Relaxed crystal structures

BaAlReO6 (P312), no spin, relaxed in r2SCAN:
{"group": "P312", "cell": {"a": 5.075, "c": 5.709}, "sites": [["Ba", "1a", 0, 0, 0], ["Al", "1d", "1/3", "2/3", 0.5], ["Re", "1f", "2/3", "1/3", 0.5], ["O", "6l", 0.3993, 0.0041, 0.3127]]}

BaAl2O(BO3)2 (Cm), relaxed in r2SCAN:
{"group": "Cm", "cell": {"a": 8.874, "b": 10.124, "c": 4.873, "beta": 119.06}, "sites": [["Ba", "2a", 0.167, 0, 0.667], ["Al", "4b", -0.0576, 0.1599, -0.0369], ["B", "4b", 0.3064, 0.2367, 0.3564], ["O", "2a", -0.0975, 0, -0.1718], ["O", "4b", 0.1708, 0.166, 0.1289], ["O", "4b", 0.9102, 0.188, 0.2855], ["O", "4b", 0.8399, 0.2763, 0.6627]]}

BaAl2As2O7 (Cm), relaxed in r2SCAN:
{"group": "Cm", "cell": {"a": 9.369, "b": 10.146, "c": 5.071, "beta": 116.73}, "sites": [["Ba", "2a", 0.167, 0, 0.667], ["Al", "4b", 0.9341, 0.1548, 0.9516], ["As", "4b", 0.2288, 0.3148, 0.3116], ["O", "2a", 0.9042, 0, 0.794], ["O", "4b", 0.1461, 0.1691, 0.0995], ["O", "4b", 0.9057, 0.1707, 0.2688], ["O", "4b", 0.8183, 0.2648, 0.6654]]}

BaAl2O(BO3)2 (Cm), relaxed in r2SCAN:
{"group": "Cm", "cell": {"a": 9.759, "b": 8.328, "c": 4.977, "beta": 119.12}, "sites": [["Ba", "2a", 0.667, 0, 0.667], ["Al", "4b", 0.0106, 0.2046, 0.0379], ["B", "4b", 0.3402, 0.2478, 0.3675], ["O", "2a", 0.9973, 0, 1.0432], ["O", "4b", 0.1926, 0.2957, 0.14], ["O", "4b", 0.9551, 0.2877, 0.2957], ["O", "4b", 0.8696, 0.2619, 0.6643]]}

BaAl2O(BO3)2 (C2), relaxed in r2SCAN:
{"group": "C2", "cell": {"a": 11.619, "b": 7.499, "c": 4.888, "beta": 116.75}, "sites": [["Ba", "2b", 0, 0.16, 0.5], ["Al", "4c", 0.1584, 0.9271, 0.2172], ["B", "4c", 0.2679, 0.7973, 0.847], ["O", "2a", 0, 0.8727, 0], ["O", "4c", 0.1552, 0.1631, 0.1719], ["O", "4c", 0.1933, 0.901, 0.6036], ["O", "4c", 0.2747, 0.8294, 0.1319]]}

BaAl2O(BO3)2 (C2), no spin, relaxed in r2SCAN:
{"group": "C2", "cell": {"a": 11.323, "b": 7.505, "c": 4.889, "beta": 113.68}, "sites": [["Ba", "2a", 0, 0, 0], ["Al", "4c", 0.1585, 0.2326, 0.5997], ["B", "4c", 0.232, 0.8625, 0.8111], ["O", "2b", 0, 0.2869, 0.5], ["O", "4c", 0.1553, 0.9968, 0.6386], ["O", "4c", 0.1934, 0.2587, 0.2832], ["O", "4c", 0.2252, 0.8304, 0.0822]]}

BaAl2O(BO3)2 (C2), relaxed in r2SCAN:
{"group": "C2", "cell": {"a": 9.76, "b": 8.571, "c": 5.073, "beta": 124.72}, "sites": [["Ba", "2a", 0, 0.68, 0], ["Al", "4c", 0.2096, 0.0377, 0.1856], ["B", "4c", 0.2614, 0.8744, 0.7269], ["O", "2a", 0, 0.0091, 0], ["O", "4c", 0.2978, 0.2253, 0.3006], ["O", "4c", 0.2745, 0.9774, 0.9449], ["O", "4c", 0.3092, 0.9234, 0.534]]}

BaAl2O(BO3)2 (Cm), no spin, relaxed in r2SCAN:
{"group": "Cm", "cell": {"a": 9.759, "b": 8.329, "c": 4.977, "beta": 119.13}, "sites": [["Ba", "2a", 0, 0, 0], ["Al", "4b", 0.1563, 0.2954, 0.6292], ["B", "4b", 0.3268, 0.2478, 0.2996], ["O", "2a", 0.6697, 0, 0.6242], ["O", "4b", 0.2118, 0.2124, 0.3713], ["O", "4b", 0.2974, 0.2381, 0.0028], ["O", "4b", 0.4744, 0.2956, 0.5271]]}

BaAlO(BO3) (P3), relaxed in r2SCAN:
{"group": "P3", "cell": {"a": 4.767, "c": 5.028}, "sites": [["Ba", "1a", 0, 0, 0], ["Al", "1c", "2/3", "1/3", 0.4511], ["B", "1b", "1/3", "2/3", 0.5652], ["O", "1c", "2/3", "1/3", 0.1095], ["O", "3d", 0.0401, 0.6535, 0.5684]]}
